Relaxed structures: P63mc BeO(11-20) on P42/mnm GeO2(100)

3 cells of BeO(11-20) on 5 of GeO2(100), with [0001] along [010]; the film is strained by +2.9% and +0.8% in the plane and −0.7% along its normal. The learned potential PET-MAD placed the film on the substrate, for up to three pairs of terminations. DFT then relaxed up to 6 Å on each side of the interface, with the rest of the substrate held and the rest of the film rigid, and the same atoms of each slab alone.

The interface (72 Be, 40 Ge and 152 O atoms), relaxed in r2SCAN+rVV10:
264
Lattice="0 4.3996 0 -14.3764 0 0 0 0 48" pbc="T T F"
O -11.502 1.603 6.765
O -8.627 1.603 6.765
O -5.751 1.603 6.765
O -2.876 1.603 6.765
O -0.001 1.603 6.765
Ge -12.939 2.125 7.737
Ge -10.064 2.125 7.737
Ge -7.189 2.125 7.737
Ge -4.314 2.125 7.737
Ge -1.438 2.125 7.737
O -11.501 3.203 8.508
O -8.626 3.203 8.508
O -5.75 3.203 8.508
O -2.875 3.203 8.508
O 0 3.203 8.508
O -12.939 0.923 9.122
O -10.064 0.923 9.122
O -7.188 0.923 9.122
O -4.313 0.923 9.122
O -1.438 0.923 9.122
Ge -11.501 0.002 9.936
Ge -8.626 0.002 9.936
Ge -5.75 0.002 9.936
Ge -2.875 0.002 9.936
Ge 0 0.002 9.936
O -12.938 3.545 10.78
O -10.063 3.545 10.78
O -7.188 3.545 10.78
O -4.312 3.545 10.78
O -1.437 3.545 10.78
O -11.501 1.345 11.288
O -8.626 1.345 11.288
O -5.751 1.345 11.288
O -2.875 1.345 11.288
O 0 1.345 11.288
Ge -12.939 2.2 12.139
Ge -10.063 2.2 12.139
Ge -7.188 2.2 12.139
Ge -4.313 2.2 12.139
Ge -1.438 2.2 12.139
O -11.501 3.055 12.995
O -8.626 3.055 12.995
O -5.75 3.055 12.995
O -2.875 3.055 12.995
O 0 3.055 12.995
O -12.939 0.856 13.483
O -10.063 0.856 13.483
O -7.188 0.856 13.483
O -4.313 0.856 13.483
O -1.438 0.856 13.483
Ge -11.501 0 14.339
Ge -8.626 0 14.339
Ge -5.75 0 14.339
Ge -2.875 0 14.339
Ge 0 0 14.339
O -12.939 3.544 15.194
O -10.063 3.544 15.194
O -7.188 3.544 15.194
O -4.313 3.544 15.194
O -1.438 3.544 15.194
O -11.501 1.344 15.683
O -8.626 1.344 15.683
O -5.75 1.344 15.683
O -2.875 1.344 15.683
O 0 1.344 15.683
Ge -12.939 2.2 16.538
Ge -10.063 2.2 16.538
Ge -7.188 2.2 16.538
Ge -4.313 2.2 16.538
Ge -1.438 2.2 16.538
O -11.501 3.055 17.394
O -8.626 3.055 17.394
O -5.75 3.055 17.394
O -2.875 3.055 17.394
O 0 3.055 17.394
O -12.939 0.856 17.882
O -10.063 0.856 17.882
O -7.188 0.856 17.882
O -4.313 0.856 17.882
O -1.438 0.856 17.882
Ge -11.501 0 18.738
Ge -8.626 0 18.738
Ge -5.75 0 18.738
Ge -2.875 0 18.738
Ge 0 0 18.738
O -12.939 3.542 19.587
O -10.064 3.541 19.585
O -7.189 3.538 19.582
O -4.313 3.539 19.582
O -1.437 3.543 19.586
O -11.503 1.34 20.091
O -8.624 1.342 20.094
O -5.75 1.343 20.091
O -2.87 1.341 20.09
O 0 1.337 20.095
Ge -12.94 2.198 20.939
Ge -10.064 2.2 20.935
Ge -7.187 2.195 20.938
Ge -4.309 2.202 20.933
Ge -1.436 2.198 20.939
O -11.501 3.123 21.738
O -5.753 3.117 21.745
O -2.87 3.123 21.746
O -8.623 3.115 21.752
O -0.001 3.124 21.75
O -12.939 1 22.37
O -10.059 1 22.357
O -7.183 0.996 22.38
O -4.314 1.012 22.353
O -1.439 0.995 22.371
Ge -11.498 4.332 23.117
Ge -8.622 4.307 23.145
Ge -5.75 4.315 23.13
Ge -2.876 4.331 23.128
Ge -0.001 4.303 23.15
O -12.922 3.765 24.078
O -10.073 3.801 24.096
O -7.181 3.756 24.104
O -4.312 3.783 24.077
O -1.447 3.782 24.107
O -12.329 1.003 26.649
O -7.528 1.006 26.658
O -2.74 0.993 26.654
O -13.832 3.193 26.695
O -9.009 3.197 26.687
O -4.222 3.185 26.721
Be -12.46 3.885 26.806
Be -7.636 3.883 26.795
Be -2.856 3.878 26.835
Be -13.693 1.691 26.858
Be -8.89 1.694 26.857
Be -4.102 1.682 26.863
O -9.892 1.043 27.924
O -5.097 1.036 27.936
O -0.306 1.037 27.934
Be -11.459 1.58 27.883
Be -6.665 1.579 27.893
Be -1.873 1.574 27.892
O -11.467 3.246 27.91
O -6.668 3.244 27.921
O -1.878 3.238 27.935
Be -9.89 3.777 27.889
Be -5.099 3.771 27.915
Be -0.312 3.772 27.909
O -12.283 1.047 29.285
O -7.494 1.047 29.287
O -2.701 1.044 29.289
Be -13.871 1.582 29.311
Be -9.08 1.585 29.305
Be -4.289 1.582 29.314
O -13.863 3.243 29.301
O -9.075 3.246 29.293
O -4.282 3.243 29.31
Be -12.277 3.783 29.296
Be -7.488 3.783 29.296
Be -2.696 3.779 29.309
O -9.893 1.046 30.619
O -5.104 1.046 30.624
O -0.31 1.044 30.623
Be -11.477 1.583 30.615
Be -6.688 1.583 30.616
Be -1.894 1.581 30.617
O -11.465 3.246 30.617
O -6.677 3.246 30.618
O -1.88 3.244 30.624
Be -9.88 3.782 30.616
Be -5.092 3.782 30.623
Be -0.296 3.781 30.62
O -12.289 1.047 31.954
O -7.497 1.047 31.954
O -2.705 1.047 31.954
Be -13.873 1.585 31.954
Be -9.081 1.585 31.954
Be -4.289 1.585 31.954
O -13.865 3.247 31.954
O -9.073 3.247 31.954
O -4.281 3.247 31.954
Be -12.277 3.785 31.954
Be -7.485 3.785 31.954
Be -2.692 3.785 31.954
O -9.893 1.047 33.29
O -5.101 1.047 33.29
O -0.309 1.047 33.29
Be -11.477 1.585 33.29
Be -6.685 1.585 33.29
Be -1.893 1.585 33.29
O -11.469 3.247 33.29
O -6.677 3.247 33.29
O -1.885 3.247 33.29
Be -9.881 3.785 33.29
Be -5.088 3.785 33.29
Be -0.296 3.785 33.29
O -12.289 1.047 34.625
O -7.497 1.047 34.625
O -2.705 1.047 34.625
Be -13.873 1.585 34.626
Be -9.081 1.585 34.626
Be -4.289 1.585 34.626
O -13.865 3.247 34.625
O -9.073 3.247 34.625
O -4.281 3.247 34.625
Be -12.277 3.785 34.626
Be -7.485 3.785 34.626
Be -2.692 3.785 34.626
O -9.893 1.047 35.961
O -5.101 1.047 35.961
O -0.309 1.047 35.961
Be -11.477 1.585 35.961
Be -6.685 1.585 35.961
Be -1.893 1.585 35.961
O -11.469 3.247 35.961
O -6.677 3.247 35.961
O -1.885 3.247 35.961
Be -9.881 3.785 35.961
Be -5.088 3.785 35.961
Be -0.296 3.785 35.961
O -12.289 1.047 37.297
O -7.497 1.047 37.297
O -2.705 1.047 37.297
Be -13.873 1.585 37.297
Be -9.081 1.585 37.297
Be -4.289 1.585 37.297
O -13.865 3.247 37.297
O -9.073 3.247 37.297
O -4.281 3.247 37.297
Be -12.277 3.785 37.297
Be -7.485 3.785 37.297
Be -2.692 3.785 37.297
O -9.89 1.048 38.621
O -5.098 1.048 38.621
O -0.305 1.048 38.621
Be -11.475 1.588 38.606
Be -6.683 1.588 38.606
Be -1.891 1.588 38.606
O -11.472 3.248 38.62
O -6.68 3.248 38.62
O -1.888 3.248 38.62
Be -9.886 3.788 38.605
Be -5.094 3.788 38.605
Be -0.302 3.788 38.605
O -12.29 1.043 39.982
O -7.498 1.043 39.982
O -2.706 1.043 39.982
Be -13.859 1.581 40.009
Be -9.066 1.581 40.009
Be -4.274 1.581 40.009
O -13.863 3.244 39.981
O -9.071 3.244 39.981
O -4.279 3.244 39.981
Be -12.294 3.78 40.011
Be -7.502 3.78 40.011
Be -2.71 3.78 40.011
Be -11.296 1.693 41.062
Be -6.504 1.693 41.062
Be -1.712 1.693 41.062
Be -10.064 3.893 41.063
Be -5.272 3.893 41.063
Be -0.48 3.893 41.063
O -9.932 1.002 41.238
O -5.14 1.002 41.238
O -0.348 1.002 41.238
O -11.429 3.202 41.239
O -6.637 3.202 41.239
O -1.845 3.202 41.239

The strained slab of P63mc BeO(11-20) alone (72 Be and 72 O atoms), relaxed in r2SCAN+rVV10:
144
Lattice="0 4.3996 0 -14.3764 0 0 0 0 28" pbc="T T F"
O -12.331 1.026 6.712
O -7.539 1.026 6.712
O -2.747 1.026 6.712
O -13.823 3.226 6.712
O -9.032 3.226 6.712
O -4.239 3.226 6.712
Be -13.694 1.718 6.883
Be -8.902 1.718 6.883
Be -4.11 1.718 6.883
Be -12.46 3.918 6.883
Be -7.668 3.918 6.883
Be -2.876 3.918 6.883
Be -11.464 1.602 7.935
Be -6.672 1.602 7.935
Be -1.879 1.602 7.934
Be -9.899 3.802 7.935
Be -5.106 3.802 7.935
Be -0.315 3.801 7.935
O -9.894 1.067 7.967
O -5.102 1.067 7.967
O -0.309 1.067 7.968
O -11.469 3.267 7.967
O -6.677 3.268 7.967
O -1.885 3.267 7.967
O -12.286 1.069 9.333
O -7.494 1.07 9.334
O -2.702 1.07 9.333
Be -13.874 1.607 9.346
Be -9.082 1.607 9.346
Be -4.29 1.606 9.346
O -13.868 3.27 9.333
O -9.076 3.27 9.334
O -4.284 3.269 9.333
Be -12.281 3.806 9.346
Be -7.489 3.807 9.346
Be -2.697 3.807 9.346
O -9.895 1.068 10.66
O -5.103 1.067 10.66
O -0.311 1.068 10.661
Be -11.48 1.604 10.657
Be -6.688 1.604 10.657
Be -1.895 1.605 10.657
O -11.467 3.267 10.661
O -6.675 3.267 10.661
O -1.883 3.267 10.661
Be -9.883 3.804 10.657
Be -5.09 3.804 10.657
Be -0.298 3.804 10.657
O -12.29 1.067 11.993
O -7.498 1.067 11.993
O -2.706 1.067 11.993
Be -13.874 1.606 11.993
Be -9.082 1.606 11.993
Be -4.29 1.606 11.993
O -13.866 3.268 11.993
O -9.074 3.268 11.993
O -4.282 3.268 11.993
Be -12.277 3.806 11.993
Be -7.485 3.806 11.993
Be -2.693 3.806 11.993
O -9.894 1.067 13.328
O -5.102 1.067 13.328
O -0.31 1.067 13.328
Be -11.478 1.606 13.328
Be -6.686 1.606 13.328
Be -1.894 1.606 13.328
O -11.47 3.268 13.328
O -6.678 3.268 13.328
O -1.886 3.268 13.328
Be -9.881 3.806 13.329
Be -5.089 3.806 13.329
Be -0.297 3.806 13.329
O -12.29 1.067 14.664
O -7.498 1.067 14.664
O -2.706 1.067 14.664
Be -13.874 1.606 14.664
Be -9.082 1.606 14.664
Be -4.29 1.606 14.664
O -13.866 3.268 14.664
O -9.074 3.268 14.664
O -4.282 3.268 14.664
Be -12.277 3.806 14.664
Be -7.485 3.806 14.664
Be -2.693 3.806 14.664
O -9.894 1.067 15.999
O -5.102 1.067 15.999
O -0.31 1.067 15.999
Be -11.478 1.606 16
Be -6.686 1.606 16
Be -1.894 1.606 16
O -11.47 3.268 15.999
O -6.678 3.268 15.999
O -1.886 3.268 15.999
Be -9.881 3.806 16
Be -5.089 3.806 16
Be -0.297 3.806 16
O -12.29 1.067 17.335
O -7.498 1.067 17.335
O -2.706 1.067 17.335
Be -13.874 1.606 17.335
Be -9.082 1.606 17.335
Be -4.29 1.606 17.335
O -13.866 3.268 17.335
O -9.074 3.268 17.335
O -4.282 3.268 17.335
Be -12.277 3.806 17.335
Be -7.485 3.806 17.335
Be -2.693 3.806 17.335
Be -11.476 1.609 18.644
Be -6.684 1.609 18.644
Be -1.892 1.609 18.644
Be -9.887 3.808 18.644
Be -5.095 3.808 18.644
Be -0.303 3.808 18.644
O -9.891 1.069 18.659
O -5.098 1.069 18.659
O -0.306 1.069 18.659
O -11.473 3.269 18.659
O -6.681 3.269 18.659
O -1.888 3.269 18.659
O -12.291 1.064 20.02
O -7.499 1.064 20.02
O -2.707 1.064 20.02
Be -13.859 1.602 20.048
Be -9.067 1.602 20.048
Be -4.275 1.602 20.048
O -13.864 3.265 20.02
O -9.071 3.265 20.02
O -4.279 3.265 20.02
Be -12.295 3.801 20.049
Be -7.503 3.801 20.049
Be -2.711 3.801 20.049
Be -11.297 1.714 21.101
Be -6.505 1.714 21.101
Be -1.713 1.714 21.101
Be -10.065 3.914 21.101
Be -5.273 3.914 21.101
Be -0.481 3.914 21.101
O -9.933 1.023 21.277
O -5.141 1.023 21.277
O -0.349 1.023 21.277
O -11.43 3.223 21.277
O -6.638 3.223 21.277
O -1.845 3.223 21.277
